Relaxed structures from a DFT study of interstitial H at the As core of the 30° Shockley partial in GaAs (F-43m)

They can include metastable forms and reference structures, such as a clean host or a free molecule. Learned potentials proposed many of the starting structures, and made any amorphous part.

The defect in the dipole's cell (As288Ga288H, charge -1), relaxed in r2SCAN:
577
Lattice="21.4436 -19.6645 0.9696 20.3312 19.6645 -0.8532 0 0 16.0337" pbc="T T T"
As 12.497 9.409 -0.362
Ga 28.729 10.247 -0.291
As 17.194 6.131 -0.187
As 24.154 6.127 -0.154
Ga 19.514 6.942 -0.153
Ga 26.46 6.947 -0.208
As 19.492 9.397 -0.165
As 26.432 9.399 -0.212
Ga 14.831 10.217 -0.235
Ga 21.809 10.213 -0.159
As 14.856 12.678 -0.206
Ga 24.129 13.49 -0.154
Ga 17.251 3.676 -0.121
Ga 24.218 3.674 -0.1
As 21.815 12.668 -0.123
Ga 17.188 13.489 -0.132
As 24.166 15.945 -0.076
Ga 15.11 0.405 0.035
Ga 22.026 0.401 0.043
As 17.251 15.943 -0.045
Ga 19.582 16.776 -0.016
As 12.831 -0.436 0.099
Ga 26.86 -2.857 0.234
Ga 12.944 -2.885 0.27
Ga 10.698 -6.177 0.44
As 10.668 -3.741 0.42
As 31.642 -3.585 0.393
Ga 31.623 -6.067 0.493
As 8.39 -6.982 0.591
Ga 6.143 -2.886 0.716
H 9.246 -0.573 0.768
Ga 33.998 -2.807 0.861
As 6.282 -0.417 0.866
Ga 4.006 0.423 0.945
As 41.207 -0.425 1.113
Ga 38.924 0.413 1.168
As 4.237 2.878 1.204
As 34.159 -0.365 1.28
Ga 6.597 3.677 1.271
As 6.644 6.139 1.373
Ga 34.489 3.748 1.505
As 34.528 6.189 1.533
Ga 8.988 6.926 1.552
Ga 11.329 10.254 1.616
As 11.414 2.814 1.69
As 32.189 2.997 1.672
As 13.688 6.131 1.72
Ga 29.909 7.006 1.668
As 29.891 9.446 1.689
Ga 13.734 3.672 1.796
Ga 27.679 3.683 1.847
As 27.623 6.14 1.788
Ga 16.016 6.945 1.803
As 16.002 9.403 1.783
As 22.962 9.389 1.842
Ga 18.328 10.215 1.837
Ga 25.271 10.204 1.803
As 25.26 12.652 1.838
As 18.429 2.856 1.905
As 25.383 2.858 1.907
Ga 20.741 3.669 1.916
As 20.679 6.122 1.859
Ga 22.991 6.937 1.851
As 18.344 12.672 1.874
Ga 20.666 13.491 1.892
As 23.22 -0.42 2.044
As 30.041 -0.408 1.951
Ga 25.519 0.405 2.006
As 20.72 15.947 1.977
Ga 23.041 16.781 1.955
As 16.245 -0.413 2.081
Ga 11.74 0.405 2.113
Ga 18.55 0.405 2.051
As 18.729 -16.788 2.21
Ga 21.043 -15.959 2.179
As 21.044 -3.686 2.185
Ga 16.391 -2.863 2.202
Ga 23.355 -2.871 2.188
As 21.108 -13.503 2.252
Ga 16.5 -12.667 2.309
Ga 23.43 -12.685 2.265
As 16.504 -10.218 2.329
As 23.452 -10.228 2.29
Ga 18.813 -9.405 2.288
Ga 25.778 -9.417 2.334
As 18.791 -6.952 2.267
As 25.769 -6.959 2.305
Ga 14.146 -6.143 2.337
Ga 21.102 -6.138 2.254
As 14.096 -3.691 2.281
As 28.052 -3.68 2.282
Ga 30.372 -2.821 2.318
As 9.537 -0.606 2.256
Ga 11.868 -9.405 2.444
Ga 28.094 -6.136 2.376
Ga 32.167 0.657 2.374
As 30.452 -10.26 2.483
As 11.841 -6.954 2.454
As 32.793 -6.933 2.534
Ga 9.544 -3.03 2.489
Ga 7.231 -6.202 2.622
As 7.237 -3.765 2.691
Ga 35.135 -6.149 2.756
As 35.189 -3.691 2.843
Ga 37.546 -2.89 2.938
Ga 7.419 0.434 2.923
As 2.872 -0.417 2.956
Ga 0.576 0.417 3.025
As 37.782 -0.437 3.151
Ga 35.502 0.365 3.247
As 7.772 2.853 3.3
As 35.616 2.854 3.458
Ga 33.377 7.002 3.549
Ga 10.159 3.586 3.62
As 10.16 6.073 3.598
As 12.494 9.406 3.649
Ga 31.083 3.852 3.686
As 31.05 6.267 3.675
Ga 12.49 6.93 3.699
Ga 28.738 10.226 3.719
As 14.927 2.85 3.842
As 28.841 2.864 3.838
As 17.19 6.126 3.824
Ga 26.465 6.95 3.798
As 19.49 9.394 3.843
As 26.433 9.4 3.797
Ga 14.827 10.22 3.775
As 14.848 12.684 3.805
As 21.916 2.853 3.929
Ga 17.25 3.671 3.891
Ga 24.218 3.671 3.905
As 24.159 6.125 3.852
Ga 19.511 6.938 3.856
Ga 21.808 10.211 3.851
As 21.815 12.666 3.887
Ga 17.181 13.49 3.881
Ga 24.129 13.486 3.861
As 24.17 15.944 3.939
As 19.756 -0.417 4.047
Ga 22.053 0.402 4.033
Ga 28.913 0.383 3.975
As 17.237 15.946 3.974
Ga 19.568 16.778 3.995
As 26.629 -0.422 4.052
Ga 15.077 0.404 4.087
As 22.191 -16.784 4.174
Ga 17.578 -15.964 4.231
Ga 24.523 -15.959 4.185
As 17.571 -3.688 4.201
As 24.533 -3.694 4.215
Ga 19.873 -2.868 4.175
Ga 26.849 -2.866 4.25
As 12.768 -0.432 4.204
As 17.642 -13.506 4.295
As 24.589 -13.502 4.27
Ga 19.952 -12.685 4.264
Ga 26.923 -12.69 4.336
As 19.969 -10.228 4.288
Ga 15.347 -9.407 4.341
Ga 22.285 -9.412 4.289
As 15.323 -6.959 4.324
As 22.269 -6.958 4.267
Ga 17.627 -6.139 4.269
Ga 24.589 -6.147 4.293
Ga 12.944 -2.885 4.294
As 13.043 -10.224 4.417
As 26.953 -10.227 4.353
As 29.298 -6.935 4.408
As 31.657 -3.583 4.398
Ga 29.287 -9.41 4.46
Ga 10.686 -6.166 4.493
Ga 31.628 -6.067 4.499
As 10.658 -3.708 4.532
As 8.388 -6.995 4.608
Ga 6.156 -2.907 4.743
Ga 34.036 -2.845 4.853
As 6.333 -0.441 4.922
Ga 32.249 0.653 4.857
Ga 4.04 0.419 4.977
As 41.167 -0.422 5.122
Ga 38.874 0.414 5.198
As 4.239 2.877 5.218
As 34.369 -0.431 5.274
Ga 6.588 3.689 5.296
As 6.642 6.147 5.383
Ga 34.509 3.754 5.477
As 34.535 6.193 5.53
As 32.226 2.977 5.635
Ga 8.987 6.929 5.565
Ga 11.327 10.256 5.625
As 11.381 2.779 5.717
As 13.676 6.11 5.733
Ga 29.904 7.006 5.709
As 29.892 9.441 5.714
Ga 13.72 3.643 5.812
Ga 27.67 3.684 5.825
As 27.618 6.139 5.797
Ga 16.007 6.933 5.812
As 15.996 9.393 5.789
Ga 18.324 10.207 5.844
Ga 25.271 10.2 5.814
As 30.239 -0.35 5.946
As 18.441 2.857 5.911
As 25.376 2.856 5.915
Ga 20.75 3.671 5.923
As 20.683 6.124 5.866
Ga 22.995 6.936 5.856
As 22.962 9.388 5.85
As 25.259 12.649 5.853
As 18.341 12.663 5.879
Ga 20.661 13.486 5.899
Ga 18.604 0.407 6.037
Ga 25.483 0.402 6.04
As 20.712 15.942 5.98
Ga 23.028 16.779 5.963
As 16.319 -0.424 6.057
As 23.196 -0.424 6.063
As 18.718 -16.787 6.221
Ga 21.036 -15.958 6.189
As 21.042 -3.688 6.193
Ga 16.416 -2.877 6.202
Ga 23.352 -2.874 6.197
As 21.104 -13.502 6.261
Ga 16.505 -12.666 6.312
Ga 23.427 -12.681 6.274
As 16.506 -10.218 6.336
As 23.452 -10.224 6.298
Ga 18.814 -9.405 6.295
Ga 25.78 -9.411 6.346
As 18.79 -6.953 6.275
As 25.777 -6.951 6.314
Ga 14.167 -6.165 6.337
Ga 21.101 -6.14 6.262
As 14.127 -3.714 6.275
As 28.074 -3.659 6.287
Ga 30.399 -2.783 6.317
Ga 11.621 0.371 6.264
Ga 11.884 -9.456 6.438
As 11.878 -7.023 6.436
Ga 28.104 -6.122 6.383
As 30.45 -10.258 6.492
As 32.789 -6.932 6.545
Ga 7.233 -6.211 6.638
Ga 9.527 -3.009 6.632
As 7.226 -3.773 6.729
Ga 35.129 -6.147 6.775
As 35.172 -3.688 6.877
As 2.841 -0.419 6.946
Ga 37.523 -2.877 6.956
Ga 0.562 0.421 7.008
Ga 7.347 0.424 7.011
As 37.698 -0.416 7.193
As 9.522 -0.622 7.282
Ga 35.405 0.447 7.329
As 7.756 2.849 7.313
As 35.596 2.905 7.477
Ga 10.15 3.594 7.643
As 10.155 6.077 7.609
Ga 33.378 6.978 7.559
Ga 31.084 3.728 7.673
As 31.071 6.178 7.675
Ga 12.487 6.93 7.708
As 12.493 9.405 7.656
Ga 28.727 10.228 7.731
As 14.95 2.849 7.847
As 28.812 2.884 7.837
As 17.196 6.131 7.831
Ga 26.46 6.939 7.81
As 26.43 9.39 7.807
Ga 14.827 10.214 7.782
As 14.852 12.675 7.81
Ga 28.996 0.44 7.91
As 21.918 2.852 7.94
Ga 17.262 3.679 7.895
Ga 24.221 3.672 7.916
As 24.154 6.124 7.863
Ga 19.516 6.942 7.864
As 19.489 9.395 7.852
Ga 21.806 10.209 7.859
As 21.807 12.663 7.896
Ga 17.183 13.486 7.884
Ga 24.119 13.482 7.872
As 26.696 -0.41 8.03
As 17.241 15.941 7.97
As 24.14 15.934 7.95
Ga 19.569 16.776 7.999
As 12.97 -0.464 8.145
As 19.749 -0.417 8.067
Ga 15.215 0.408 8.058
Ga 22.041 0.4 8.053
As 22.187 -16.783 8.181
Ga 17.577 -15.957 8.245
Ga 24.519 -15.956 8.198
As 17.576 -3.692 8.214
As 24.54 -3.685 8.222
Ga 19.876 -2.869 8.186
As 17.638 -13.499 8.307
As 24.586 -13.499 8.277
Ga 19.95 -12.681 8.274
As 19.968 -10.225 8.297
Ga 22.285 -9.409 8.298
As 15.326 -6.969 8.337
As 22.271 -6.953 8.275
Ga 17.628 -6.144 8.28
Ga 24.592 -6.141 8.301
Ga 12.99 -2.925 8.293
Ga 26.859 -2.858 8.251
Ga 26.922 -12.696 8.353
As 13.042 -10.246 8.433
As 26.951 -10.231 8.365
Ga 15.345 -9.418 8.352
As 29.294 -6.935 8.418
As 31.642 -3.584 8.41
Ga 29.284 -9.41 8.47
Ga 10.736 -6.308 8.477
Ga 31.622 -6.066 8.51
As 10.76 -3.902 8.492
As 8.396 -7.005 8.618
Ga 6.108 -2.894 8.758
Ga 33.998 -2.805 8.877
As 6.15 -0.428 8.943
Ga 3.908 0.436 9.003
As 41.185 -0.424 9.115
Ga 38.908 0.415 9.175
As 4.22 2.881 9.234
As 34.162 -0.363 9.295
Ga 6.591 3.667 9.321
As 6.64 6.132 9.401
Ga 34.489 3.748 9.523
As 34.527 6.189 9.554
Ga 8.984 6.926 9.579
Ga 11.327 10.254 9.633
As 11.431 2.798 9.705
As 32.189 2.996 9.69
As 13.69 6.127 9.736
Ga 29.909 6.996 9.686
As 29.895 9.432 9.709
As 9.588 -0.635 9.841
Ga 13.745 3.667 9.814
As 27.622 6.134 9.806
Ga 16.017 6.944 9.82
As 16 9.401 9.8
Ga 25.275 10.207 9.82
As 18.442 2.858 9.921
As 25.382 2.856 9.925
Ga 20.75 3.674 9.932
Ga 27.678 3.679 9.865
As 20.684 6.126 9.875
Ga 22.995 6.94 9.867
As 22.965 9.392 9.859
Ga 18.325 10.213 9.854
As 18.337 12.669 9.891
As 25.269 12.657 9.855
Ga 20.656 13.487 9.91
As 30.041 -0.407 9.969
Ga 25.518 0.403 10.025
As 20.698 15.941 9.994
Ga 23.011 16.777 9.977
As 16.326 -0.421 10.092
As 23.219 -0.419 10.065
Ga 11.783 0.379 10.094
Ga 18.606 0.409 10.065
As 18.722 -16.787 10.226
Ga 21.035 -15.955 10.197
As 21.045 -3.685 10.205
Ga 16.424 -2.874 10.216
Ga 23.356 -2.871 10.206
As 21.103 -13.5 10.269
Ga 16.499 -12.669 10.328
Ga 23.425 -12.682 10.283
As 23.449 -10.225 10.307
Ga 18.812 -9.405 10.306
As 18.791 -6.953 10.288
As 25.767 -6.958 10.324
Ga 21.102 -6.138 10.272
As 14.14 -3.718 10.298
As 28.05 -3.678 10.299
Ga 30.371 -2.82 10.336
As 16.503 -10.219 10.35
Ga 25.775 -9.416 10.356
Ga 14.17 -6.168 10.351
Ga 28.092 -6.135 10.394
Ga 9.581 -3.03 10.447
Ga 32.168 0.656 10.392
As 30.449 -10.26 10.501
Ga 11.89 -9.47 10.464
As 11.889 -7.042 10.474
As 32.791 -6.933 10.551
Ga 7.242 -6.187 10.641
As 7.257 -3.746 10.708
Ga 35.133 -6.149 10.773
As 35.187 -3.691 10.86
Ga 7.494 0.364 10.89
Ga 37.542 -2.889 10.956
As 2.775 -0.423 10.98
Ga 0.509 0.423 11.043
As 37.782 -0.436 11.169
Ga 35.502 0.366 11.265
As 7.81 2.802 11.309
As 35.614 2.855 11.478
Ga 10.184 3.577 11.643
As 10.166 6.068 11.609
Ga 33.38 6.996 11.58
Ga 31.083 3.85 11.705
As 31.051 6.265 11.696
Ga 12.492 6.932 11.713
As 12.495 9.408 11.664
Ga 28.737 10.229 11.733
As 17.197 6.131 11.839
Ga 26.465 6.95 11.815
As 26.434 9.4 11.813
Ga 14.827 10.222 11.792
As 14.846 12.685 11.822
As 14.944 2.854 11.855
As 21.917 2.854 11.948
As 28.841 2.863 11.857
Ga 17.258 3.677 11.904
Ga 24.218 3.672 11.924
As 24.16 6.126 11.87
Ga 19.516 6.942 11.872
As 19.492 9.396 11.86
Ga 21.809 10.212 11.867
As 21.814 12.666 11.901
Ga 17.179 13.49 11.899
Ga 24.126 13.489 11.873
As 24.165 15.942 11.944
Ga 28.912 0.382 11.994
As 17.232 15.945 11.993
Ga 19.561 16.777 12.016
As 12.861 -0.436 12.147
As 19.761 -0.415 12.083
As 26.627 -0.421 12.072
Ga 15.133 0.405 12.06
Ga 22.056 0.403 12.06
As 22.176 -16.781 12.193
Ga 24.511 -15.952 12.211
As 17.576 -3.687 12.231
As 24.531 -3.691 12.235
Ga 19.877 -2.867 12.199
Ga 17.575 -15.963 12.25
As 17.639 -13.504 12.316
As 24.583 -13.496 12.288
Ga 19.949 -12.683 12.283
As 19.966 -10.226 12.308
Ga 22.282 -9.41 12.308
As 22.266 -6.956 12.287
Ga 17.63 -6.138 12.293
Ga 24.586 -6.145 12.312
Ga 12.958 -2.892 12.281
Ga 26.848 -2.865 12.268
Ga 26.922 -12.697 12.363
As 26.952 -10.231 12.373
Ga 15.348 -9.408 12.366
As 15.327 -6.96 12.355
As 29.297 -6.935 12.425
As 31.657 -3.583 12.415
As 13.048 -10.234 12.459
Ga 29.285 -9.41 12.479
Ga 10.715 -6.208 12.463
Ga 31.628 -6.067 12.516
As 10.698 -3.776 12.466
As 8.4 -6.995 12.618
Ga 6.14 -2.876 12.748
Ga 34.037 -2.845 12.871
As 6.247 -0.416 12.882
Ga 32.252 0.651 12.876
Ga 3.981 0.421 12.957
As 41.15 -0.422 13.158
Ga 38.863 0.413 13.226
As 4.236 2.873 13.228
As 34.373 -0.431 13.294
Ga 6.61 3.641 13.307
As 6.65 6.116 13.396
Ga 34.509 3.754 13.502
As 34.535 6.194 13.561
Ga 8.989 6.92 13.576
Ga 11.327 10.254 13.64
As 9.435 -0.574 13.745
As 11.423 2.793 13.716
As 32.226 2.977 13.654
As 13.689 6.126 13.744
Ga 29.904 7.013 13.726
As 29.891 9.449 13.73
Ga 13.732 3.664 13.821
Ga 27.67 3.687 13.843
As 27.619 6.143 13.814
Ga 16.015 6.944 13.826
As 16.002 9.402 13.806
Ga 25.275 10.21 13.828
As 18.437 2.859 13.93
As 25.375 2.858 13.934
Ga 20.747 3.672 13.942
As 20.684 6.125 13.883
Ga 22.995 6.94 13.873
As 22.965 9.392 13.866
Ga 18.328 10.212 13.861
As 18.345 12.667 13.896
As 25.269 12.659 13.86
Ga 20.665 13.489 13.915
As 30.241 -0.35 13.963
As 20.718 15.944 13.996
Ga 23.037 16.78 13.973
As 16.29 -0.415 14.087
As 23.193 -0.422 14.09
Ga 11.606 0.348 14.113
Ga 18.582 0.408 14.066
Ga 25.482 0.404 14.062
As 18.713 -16.787 14.24
Ga 21.03 -15.957 14.209
As 21.039 -3.686 14.218
Ga 16.401 -2.867 14.223
Ga 23.35 -2.872 14.219
As 21.102 -13.5 14.28
Ga 16.504 -12.664 14.335
Ga 23.424 -12.679 14.293
As 23.452 -10.222 14.316
Ga 18.812 -9.402 14.317
As 18.788 -6.951 14.301
As 25.777 -6.95 14.331
Ga 21.099 -6.138 14.284
As 14.109 -3.695 14.298
As 28.075 -3.659 14.304
Ga 30.4 -2.783 14.334
As 16.504 -10.215 14.362
Ga 25.779 -9.41 14.363
Ga 14.156 -6.146 14.358
Ga 28.105 -6.122 14.401
As 30.451 -10.264 14.507
Ga 11.877 -9.428 14.469
As 11.863 -6.989 14.466
Ga 9.53 -2.873 14.457
As 32.789 -6.933 14.562
Ga 7.24 -6.179 14.64
As 7.255 -3.743 14.711
Ga 35.129 -6.147 14.793
As 35.173 -3.688 14.896
Ga 7.535 0.373 14.909
Ga 37.524 -2.878 14.977
As 2.85 -0.419 14.963
Ga 0.571 0.419 15.036
As 37.7 -0.418 15.223
As 7.791 2.818 15.329
Ga 35.407 0.444 15.352
As 35.598 2.902 15.497
Ga 10.163 3.592 15.629
As 10.165 6.077 15.62
Ga 33.373 6.996 15.584
Ga 31.084 3.732 15.69
As 31.07 6.185 15.693
Ga 12.493 6.935 15.72
Ga 28.998 0.442 15.927
As 14.936 2.855 15.863
As 28.813 2.887 15.854
As 26.699 -0.409 16.047
As 21.914 2.853 15.959
As 19.727 -0.415 16.096
As 22.192 -16.783 16.195
Ga 24.524 -15.957 16.206
As 17.558 -3.683 16.238
As 24.541 -3.685 16.24
Ga 19.862 -2.866 16.207
Ga 17.578 -15.958 16.265
As 17.64 -13.501 16.326
As 24.59 -13.5 16.292
Ga 19.951 -12.682 16.293
As 19.97 -10.226 16.316
Ga 22.287 -9.409 16.316
As 22.273 -6.954 16.293
Ga 17.618 -6.136 16.302
Ga 24.593 -6.14 16.318
Ga 26.928 -12.701 16.356
As 26.954 -10.234 16.376
Ga 15.338 -9.404 16.373
As 15.311 -6.953 16.361
As 29.295 -6.938 16.434
As 13.032 -10.22 16.463
Ga 29.286 -9.413 16.483
